Relaxed point defects in InSe3 (P1)

Each is one defect in a periodic cell, named by the atoms that it adds and removes. Nearby atoms may have rearranged, and its site needn't be the most stable one. Unless it was free, the lattice is the bulk crystal's, which may come from another functional.

One Se vacancy (In12Se35), relaxed in r2SCAN+rVV10:
47
Lattice="6.3983 -2.7852 -8.3668 9.6523 6.7758 -0.0013 8.432 -4.0662 8.2711" pbc="T T T"
Se 8.561 -1.245 -8.027
Se 15.958 2.222 -6.492
Se 12.056 2.214 -6.433
Se 8.681 -1.17 -5.655
Se 12.686 -1.179 -5.621
In 8.516 -3.707 -5.237
In 14.046 3.388 -5.018
Se 12.087 -4.376 -2.815
Se 17.867 2.416 -2.759
Se 3.532 -1.072 -2.556
Se 7.976 -0.496 -2.617
Se 9.507 2.49 -2.602
Se 13.145 3.317 -2.558
Se 10.658 -2.459 -2.481
Se 16.015 -0.589 -2.495
Se 12.078 -0.506 -2.535
Se 6.702 -2.521 -2.442
Se 14.604 -2.528 -2.441
In 4.16 -0.187 -0.191
In 8.256 0.088 -0.121
In 16.416 -0.078 -0.007
In 20.479 -0.034 -0.045
In 12.297 0.083 -0.05
Se 12.875 -5.129 0.355
Se 6.106 1.582 0.381
Se 14.406 1.604 0.475
Se 18.438 1.576 0.502
Se 10.27 1.73 0.506
Se 8.196 -1.858 1.627
Se 12.213 -1.832 1.694
Se 13.753 4.812 1.71
Se 16.339 -1.944 1.811
Se 12.928 -4.936 2.725
Se 14.377 1.617 2.861
Se 18.432 1.649 2.909
Se 10.332 1.69 2.886
In 6.17 -0.945 3.09
In 10.196 -0.876 3.13
In 14.282 -0.946 3.189
In 18.411 -0.917 3.219
Se 13.614 -1.802 5.55
Se 9.63 -1.665 5.527
Se 17.536 2.139 5.754
Se 13.603 2.082 5.865
Se 12.226 0.131 5.968
Se 16.283 0.117 5.956
In 8.456 -4.06 8.208

One Se vacancy (In12Se35, charge -2), loosely relaxed in r2SCAN+rVV10:
47
Lattice="6.3983 -2.7852 -8.3668 9.6523 6.7758 -0.0013 8.432 -4.0662 8.2711" pbc="T T T"
Se 8.482 -1.058 -7.938
Se 15.943 2.318 -6.572
Se 11.95 2.265 -6.53
Se 12.624 -1.069 -5.62
Se 8.439 -1.037 -5.534
In 8.441 -3.609 -5.235
In 13.979 3.252 -4.959
Se 13.931 1.845 -2.862
Se 17.765 2.168 -2.88
Se 12.125 -4.371 -2.835
Se 9.708 2.617 -2.683
Se 11.972 -0.549 -2.63
Se 10.578 -2.554 -2.471
Se 7.626 -0.793 -2.54
Se 16.256 -0.768 -2.501
Se 14.84 -2.687 -2.409
Se 15.963 3.717 -2.368
Se 3.593 -1.51 -2.162
In 4.138 0.15 -0.297
In 8.198 0.024 -0.227
In 12.3 0.117 -0.185
In 14.721 -6.61 -0.084
In 16.379 0.081 -0.081
In 20.565 0.117 -0.028
Se 6.2 1.721 0.371
Se 10.218 1.692 0.398
Se 14.33 1.73 0.398
Se 18.421 1.693 0.376
Se 12.799 -5.087 0.705
Se 12.264 -1.784 1.625
Se 4.041 -1.716 1.633
Se 8.139 -1.79 1.67
Se 16.323 -1.782 1.743
Se 10.252 1.69 2.776
Se 14.331 1.747 2.792
Se 18.388 1.77 2.761
In 10.228 -0.875 3.053
In 6.09 -0.838 3.091
In 14.28 -0.809 3.127
In 18.407 -0.787 3.136
Se 12.477 -5.041 3.785
Se 9.903 -1.754 5.464
Se 13.851 -1.711 5.494
Se 17.7 2.312 5.785
Se 16.494 0.265 5.942
Se 13.786 2.149 5.885
Se 12.407 0.189 5.987

One Se vacancy (In12Se35, charge -1, atomic moments summing to 0.6 μB), loosely relaxed in r2SCAN+rVV10:
47
Lattice="6.3983 -2.7852 -8.3668 9.6523 6.7758 -0.0013 8.432 -4.0662 8.2711" pbc="T T T"
Se 8.515 -1.138 -8.002
Se 15.975 2.246 -6.597
Se 11.953 2.215 -6.521
Se 12.607 -1.114 -5.658
Se 8.504 -1.082 -5.614
In 8.471 -3.645 -5.267
In 14.009 3.167 -5.039
Se 17.875 2.252 -2.851
Se 12.161 -4.355 -2.803
Se 13.861 2.074 -2.72
Se 9.654 2.59 -2.669
Se 7.75 -0.661 -2.594
Se 16.093 -0.577 -2.552
Se 11.987 -0.481 -2.614
Se 10.649 -2.509 -2.479
Se 6.594 -2.819 -2.393
Se 14.711 -2.538 -2.434
Se 13.029 5.198 -2.276
In 4.125 -0.033 -0.327
In 8.218 0.026 -0.179
In 14.724 -6.643 -0.098
In 12.303 0.09 -0.133
In 16.378 0.071 -0.074
In 20.576 0.1 0
Se 6.141 1.63 0.336
Se 10.23 1.691 0.41
Se 18.434 1.664 0.402
Se 14.339 1.706 0.463
Se 12.827 -5.103 0.747
Se 4.075 -1.806 1.665
Se 8.171 -1.821 1.664
Se 12.244 -1.811 1.662
Se 16.32 -1.82 1.725
Se 10.291 1.711 2.787
Se 14.363 1.716 2.845
Se 18.411 1.737 2.783
In 6.124 -0.881 3.095
In 10.22 -0.85 3.078
In 14.283 -0.841 3.135
In 18.392 -0.825 3.14
Se 12.533 -5.142 3.712
Se 13.738 -1.692 5.512
Se 9.772 -1.617 5.504
Se 17.659 2.297 5.771
Se 16.45 0.25 5.935
Se 13.75 2.181 5.9
Se 12.356 0.237 5.988

One Se vacancy (In12Se35, charge +1, atomic moments summing to 0.7 μB), loosely relaxed in r2SCAN+rVV10:
47
Lattice="6.3983 -2.7852 -8.3668 9.6523 6.7758 -0.0013 8.432 -4.0662 8.2711" pbc="T T T"
Se 8.462 -1.102 -7.942
Se 16.048 2.108 -6.709
Se 11.852 2.267 -6.443
Se 8.603 -1.148 -5.586
Se 12.594 -1.101 -5.47
In 8.452 -3.73 -5.268
In 14.083 3.085 -5.225
Se 11.915 -4.428 -2.792
Se 17.611 2.428 -2.81
Se 13.767 2.427 -2.749
Se 3.788 -0.488 -2.602
Se 8.849 3.593 -2.589
Se 6.547 -2.426 -2.457
Se 7.948 -0.464 -2.504
Se 14.477 -2.609 -2.367
Se 10.492 -2.508 -2.393
Se 15.886 -0.676 -2.448
Se 11.911 -0.576 -2.431
Se 12.213 4.225 -2.44
In 20.415 -0.052 -0.131
In 4.157 0.093 -0.124
In 16.373 -0.035 0.017
In 8.204 0.086 -0.019
In 12.315 -0.045 0.052
Se 12.867 -5.213 0.305
Se 18.424 1.671 0.335
Se 14.344 1.609 0.535
Se 10.29 1.651 0.506
Se 6.167 1.756 0.528
Se 4.085 -1.832 1.641
Se 8.132 -1.8 1.745
Se 12.25 -1.88 1.892
Se 16.413 -1.801 1.942
Se 13.045 -5.196 2.666
Se 18.559 1.911 2.687
Se 10.229 1.689 2.887
Se 14.34 1.707 2.942
In 6.092 -0.91 3.165
In 10.2 -0.893 3.253
In 14.345 -0.859 3.307
In 18.413 -0.583 3.333
Se 9.48 -1.756 5.598
Se 13.751 -1.601 5.711
Se 17.584 1.888 5.689
Se 13.448 2.143 5.78
Se 12.145 0.153 5.983
In 18.145 2.673 8.087

One Se vacancy (In12Se35, charge +2), loosely relaxed in r2SCAN+rVV10:
47
Lattice="6.3983 -2.7852 -8.3668 9.6523 6.7758 -0.0013 8.432 -4.0662 8.2711" pbc="T T T"
Se 11.777 2.1 -6.731
Se 7.306 -1.357 -5.53
Se 12.453 -1.019 -5.365
In 13.952 2.73 -5.415
In 17.837 2.88 -5.306
Se 17.501 2.501 -2.781
Se 13.72 2.635 -2.847
Se 11.859 -4.469 -2.706
Se 9.114 3.575 -2.687
Se 12.294 4.558 -2.605
Se 6.542 -2.259 -2.522
Se 15.924 -0.679 -2.456
Se 4 -0.223 -2.485
Se 11.956 -0.63 -2.356
Se 8.158 -0.479 -2.353
Se 10.475 -2.5 -2.298
Se 14.586 -2.638 -2.249
In 20.375 -0.119 -0.342
In 16.465 0.097 -0.032
Se 12.789 -5.219 0.107
In 12.376 -0.087 0.124
In 3.986 0.261 0.057
In 8.149 -0.05 0.169
Se 18.64 1.793 0.389
Se 16.503 -5.154 0.477
Se 10.284 1.497 0.529
Se 14.39 1.663 0.465
Se 6.156 1.691 0.62
Se 9.522 4.695 1.436
Se 3.973 -1.691 1.781
Se 16.445 -1.709 1.848
Se 8.098 -1.864 2.001
Se 12.356 -1.865 2.022
Se 12.815 -5.425 2.481
Se 19.497 1.734 2.623
Se 10.246 1.672 2.913
Se 14.455 1.804 2.867
In 18.519 -0.693 3.185
In 6.088 -0.791 3.326
In 14.445 -0.747 3.326
In 10.277 -0.873 3.365
Se 17.662 1.897 5.476
Se 13.356 2.284 5.591
Se 9.619 -1.75 5.723
Se 14.055 -1.362 5.788
Se 12.258 0.179 5.954
In 18.047 2.563 7.924

One Se vacancy (In12Se35, charge +1, atomic moments summing to 0.7 μB), relaxed in HSE06:
47
Lattice="6.3983 -2.7852 -8.3668 9.6523 6.7758 -0.0013 8.432 -4.0662 8.2711" pbc="T T T"
Se 8.42 -1.172 -7.986
Se 16.017 2.056 -6.675
Se 11.874 2.307 -6.362
Se 8.642 -1.221 -5.659
Se 12.007 -1.168 -5.555
In 18.088 2.957 -5.295
In 14.098 3.1 -5.175
Se 11.958 -4.321 -2.79
Se 17.678 2.534 -2.803
Se 3.83 -0.51 -2.654
Se 13.806 2.478 -2.708
Se 8.952 3.547 -2.553
Se 6.597 -2.363 -2.503
Se 7.955 -0.405 -2.502
Se 12.243 4.247 -2.472
Se 14.58 -2.545 -2.37
Se 10.583 -2.411 -2.419
Se 16.001 -0.655 -2.435
Se 12.019 -0.517 -2.409
In 4.083 -0.01 -0.182
In 9.677 6.646 -0.17
In 16.384 -0.027 0.024
In 20.422 -0.042 -0.047
In 8.122 0.12 -0.013
In 12.27 -0.03 0.08
Se 12.916 -5.254 0.337
Se 18.43 1.652 0.372
Se 10.219 1.629 0.506
Se 5.986 1.723 0.499
Se 14.327 1.566 0.551
Se 13.681 4.864 1.6
Se 8.071 -1.753 1.747
Se 12.208 -1.863 1.899
Se 16.413 -1.789 1.931
Se 13.271 -5.227 2.658
Se 18.546 1.92 2.709
Se 10.107 1.69 2.864
Se 14.338 1.675 2.923
In 6.012 -0.949 3.13
In 10.164 -0.861 3.239
In 14.315 -0.873 3.279
In 18.37 -0.561 3.327
Se 9.552 -1.669 5.6
Se 13.829 -1.601 5.686
Se 17.624 1.827 5.703
Se 13.588 2.126 5.873
Se 12.291 0.163 6.024

One Se vacancy (In12Se35), loosely relaxed in HSE06:
47
Lattice="6.3983 -2.7852 -8.3668 9.6523 6.7758 -0.0013 8.432 -4.0662 8.2711" pbc="T T T"
Se 8.398 -1.161 -7.959
Se 16.038 2.102 -6.666
Se 11.834 2.267 -6.4
Se 8.547 -1.14 -5.611
Se 12.568 -1.093 -5.487
In 8.45 -3.679 -5.278
In 14.071 3.117 -5.224
Se 11.965 -4.389 -2.815
Se 13.766 2.464 -2.757
Se 17.646 2.491 -2.827
Se 3.82 -0.508 -2.58
Se 8.903 3.603 -2.568
Se 6.572 -2.412 -2.459
Se 7.988 -0.499 -2.498
Se 14.548 -2.606 -2.366
Se 10.565 -2.501 -2.399
Se 15.96 -0.705 -2.431
Se 11.969 -0.59 -2.433
Se 12.239 4.247 -2.438
In 20.374 -0.075 -0.087
In 4.111 0.098 -0.104
In 12.278 -0.059 0.05
In 16.352 -0.049 0.023
In 8.156 0.093 -0.023
Se 12.821 -5.277 0.312
Se 18.388 1.631 0.329
Se 10.26 1.611 0.498
Se 14.313 1.563 0.547
Se 6.124 1.724 0.521
Se 4.076 -1.818 1.658
Se 8.118 -1.785 1.735
Se 12.246 -1.863 1.897
Se 16.405 -1.792 1.938
Se 12.977 -5.189 2.663
Se 18.495 1.91 2.663
Se 10.231 1.674 2.861
Se 14.315 1.67 2.928
In 6.088 -0.857 3.148
In 10.183 -0.871 3.222
In 14.337 -0.873 3.303
In 18.397 -0.558 3.326
Se 9.553 -1.704 5.578
Se 13.781 -1.611 5.695
Se 17.641 1.886 5.689
Se 13.494 2.14 5.821
Se 12.229 0.152 5.986
In 18.1 2.634 8.116

One Se vacancy (In12Se35, charge -1, atomic moments summing to 0.6 μB), loosely relaxed in HSE06:
47
Lattice="6.3983 -2.7852 -8.3668 9.6523 6.7758 -0.0013 8.432 -4.0662 8.2711" pbc="T T T"
Se 8.375 -1.162 -7.981
Se 16.031 2.18 -6.548
Se 11.917 2.232 -6.383
Se 8.518 -1.069 -5.63
Se 12.609 -1.108 -5.555
In 8.473 -3.602 -5.24
In 14.078 3.181 -5.1
Se 8.623 2.936 -2.869
Se 12.08 -4.318 -2.839
Se 17.718 2.538 -2.785
Se 13.689 2.432 -2.675
Se 3.554 -0.587 -2.574
Se 7.851 -0.387 -2.605
Se 6.594 -2.408 -2.45
Se 14.605 -2.449 -2.464
Se 15.985 -0.516 -2.519
Se 10.681 -2.447 -2.425
Se 12.041 -0.505 -2.436
Se 12.036 4.142 -2.369
In 4.064 0.082 -0.137
In 8.189 0.168 -0.134
In 20.391 -0.083 -0.03
In 16.369 0.051 -0.04
In 12.359 -0.029 0.069
Se 12.809 -5.263 0.38
Se 18.431 1.645 0.434
Se 10.302 1.658 0.415
Se 6.091 1.715 0.457
Se 14.353 1.633 0.628
Se 8.189 -1.741 1.627
Se 4.073 -1.788 1.683
Se 16.4 -1.819 1.724
Se 12.377 -1.794 1.921
Se 12.836 -5.13 2.742
Se 10.259 1.72 2.772
Se 18.367 1.801 2.799
Se 14.385 1.653 3.007
In 6.167 -0.869 3.084
In 10.273 -0.833 3.129
In 18.388 -0.725 3.274
In 14.689 -0.867 3.515
Se 9.573 -1.573 5.494
Se 13.52 -1.656 5.698
Se 17.574 1.627 5.855
Se 13.545 2.111 5.882
Se 12.111 0.226 5.961
In 18.061 2.621 8.114

One Se vacancy (In12Se35, charge -2), loosely relaxed in HSE06:
47
Lattice="6.3983 -2.7852 -8.3668 9.6523 6.7758 -0.0013 8.432 -4.0662 8.2711" pbc="T T T"
Se 8.457 -1.07 -7.948
Se 16.013 2.292 -6.638
Se 11.933 2.274 -6.416
Se 8.512 -1.052 -5.583
Se 12.592 -1.076 -5.597
In 8.44 -3.602 -5.264
In 14.076 3.193 -5.087
Se 8.513 2.423 -3.072
Se 12.126 -4.3 -2.845
Se 17.815 2.411 -2.824
Se 13.615 2.34 -2.703
Se 7.74 -0.517 -2.632
Se 16.015 -0.39 -2.563
Se 14.65 -2.33 -2.463
Se 3.487 -0.673 -2.549
Se 11.982 -0.487 -2.467
Se 6.617 -2.614 -2.401
Se 10.678 -2.469 -2.433
Se 11.952 4.069 -2.307
In 4.069 0.084 -0.152
In 8.19 0.132 -0.187
In 16.447 0.179 -0.072
In 12.359 -0.059 0.041
In 20.332 0.045 0.014
Se 10.29 1.643 0.349
Se 12.798 -5.17 0.403
Se 6.106 1.711 0.408
Se 14.325 1.621 0.627
Se 18.436 1.714 0.674
Se 16.405 -1.789 1.56
Se 8.194 -1.723 1.648
Se 4.077 -1.768 1.688
Se 12.351 -1.799 1.898
Se 10.229 1.775 2.704
Se 12.807 -5.11 2.77
Se 14.396 1.571 2.993
In 6.173 -0.832 3.08
In 10.305 -0.775 3.107
In 18.353 -0.812 3.256
Se 18.271 1.774 3.265
In 14.873 -0.934 3.589
Se 9.616 -1.449 5.496
Se 13.406 -1.647 5.666
Se 17.723 1.541 5.921
Se 13.631 2.14 5.927
Se 12.123 0.314 5.968
In 8.452 -3.947 8.029

One Se vacancy (In12Se35, charge +2), relaxed in HSE06:
47
Lattice="6.3983 -2.7852 -8.3668 9.6523 6.7758 -0.0013 8.432 -4.0662 8.2711" pbc="T T T"
Se 11.786 2.102 -6.704
Se 7.234 -1.364 -5.56
Se 12.423 -1.036 -5.388
In 13.947 2.734 -5.391
In 17.811 2.897 -5.299
Se 17.51 2.551 -2.787
Se 13.747 2.675 -2.847
Se 11.902 -4.424 -2.712
Se 9.18 3.56 -2.701
Se 12.326 4.567 -2.625
Se 6.576 -2.229 -2.532
Se 3.991 -0.228 -2.471
Se 15.981 -0.668 -2.436
Se 14.637 -2.603 -2.251
Se 10.527 -2.502 -2.301
Se 11.983 -0.643 -2.346
Se 8.162 -0.481 -2.347
In 20.36 -0.145 -0.329
In 16.441 0.08 -0.009
Se 12.782 -5.255 0.114
In 12.334 -0.083 0.121
In 3.961 0.231 0.062
In 8.128 -0.04 0.161
Se 18.648 1.759 0.405
Se 16.444 -5.192 0.466
Se 10.251 1.503 0.548
Se 14.364 1.628 0.47
Se 6.106 1.672 0.62
Se 9.502 4.688 1.472
Se 3.94 -1.685 1.801
Se 16.453 -1.7 1.883
Se 8.089 -1.847 1.988
Se 12.331 -1.842 2.017
Se 12.813 -5.429 2.457
Se 19.529 1.718 2.604
Se 14.448 1.786 2.839
Se 10.234 1.674 2.907
In 18.522 -0.684 3.179
In 6.074 -0.798 3.306
In 14.42 -0.746 3.318
In 10.253 -0.859 3.354
Se 17.688 1.861 5.495
Se 13.422 2.259 5.606
Se 9.645 -1.697 5.72
Se 14.055 -1.354 5.77
Se 12.288 0.2 5.932
In 18.03 2.507 7.926
